Relaxed structures from a DFT study of the aqueous cleavage of the Si-H bond of Si(OSiH3)(SiH3)2-H (a cluster model of silicon's native oxide) by HF; 3 further explicit waters

They can include metastable forms and fragments. Learned potentials proposed many of the starting structures.

The reactants' complex (1 F, 17 H, 4 O and 4 Si atoms, singlet), relaxed in B3LYP-D4 in a continuum of water:
26
pbc="F F F"
Si -2.458 0.524 -2.349
O -1.12 0.639 -1.368
Si 0.345 1.46 -1.423
Si 2.077 -0.012 -0.822
Si 0.208 3.319 0.008
H 0.552 1.916 -2.827
F -0.178 -0.091 2.827
O 0.117 -3.169 0.61
O 1.526 -2.293 2.811
O -1.371 -0.949 0.93
H -3.114 1.849 -2.455
H -3.369 -0.457 -1.721
H -2.044 0.064 -3.696
H 1.938 -1.305 -1.543
H 3.376 0.613 -1.189
H 2.068 -0.271 0.639
H -0.886 4.232 -0.419
H -0.063 2.866 1.397
H 1.495 4.064 -0.012
H -0.704 -0.418 1.997
H 0.708 -2.953 1.373
H 0.694 -3.16 -0.17
H 1.389 -2.831 3.606
H 0.985 -1.488 2.953
H -1.303 -0.37 0.141
H -0.869 -1.781 0.703

The products' complex (1 F, 17 H, 4 O and 4 Si atoms, singlet), relaxed in B3LYP-D4 in a continuum of water:
26
pbc="F F F"
Si -0.87 1.893 -1.692
O -1.021 0.675 -0.571
Si -0.637 -0.931 -0.417
Si -0.166 -1.529 1.805
Si 0.848 -1.644 -2.097
H -0.546 -4.339 -0.363
F -2.074 -1.671 -0.758
O 1.789 0.237 0.135
O -1.548 2.076 1.891
O 1.196 2.422 1.692
H 0.499 2.452 -1.656
H -1.854 2.936 -1.33
H -1.157 1.358 -3.044
H -1.266 -2.362 2.364
H 0.004 -0.336 2.67
H 1.081 -2.333 1.834
H 2.022 -2.318 -1.489
H 0.184 -2.603 -3.022
H 1.313 -0.479 -2.894
H -1.599 1.553 1.067
H 2.527 -0.23 0.553
H 0.176 -4.34 -0.119
H -2.104 2.853 1.729
H 0.215 2.391 1.798
H 1.62 1.027 0.706
H 1.37 3.242 1.208

An intermediate (1 F, 17 H, 4 O and 4 Si atoms, singlet), relaxed in B3LYP-D4 in a continuum of water:
26
pbc="F F F"
Si 1.867 -0.378 2.207
O 0.965 -0.391 0.832
Si -0.064 -1.9 0.231
Si 1.042 -1.894 -1.844
Si -2.077 -0.733 0.595
H 0.515 -2.689 1.357
F -0.989 -3.325 -0.32
O 0.692 1.751 -0.378
O -0.741 3.21 1.234
O -0.705 1.407 -2.55
H 2.454 0.977 2.363
H 2.967 -1.376 2.142
H 1.038 -0.683 3.404
H 0.069 -1.948 -2.973
H 1.929 -0.722 -2.082
H 1.894 -3.114 -1.97
H -2.596 -0.175 -0.69
H -3.15 -1.624 1.123
H -1.954 0.417 1.536
H 0.166 1.593 -1.23
H 0.818 0.816 0.132
H 0.126 2.345 0.22
H -1.464 2.651 1.566
H -1.183 3.962 0.806
H -0.201 1.059 -3.303
H -1.42 0.765 -2.407
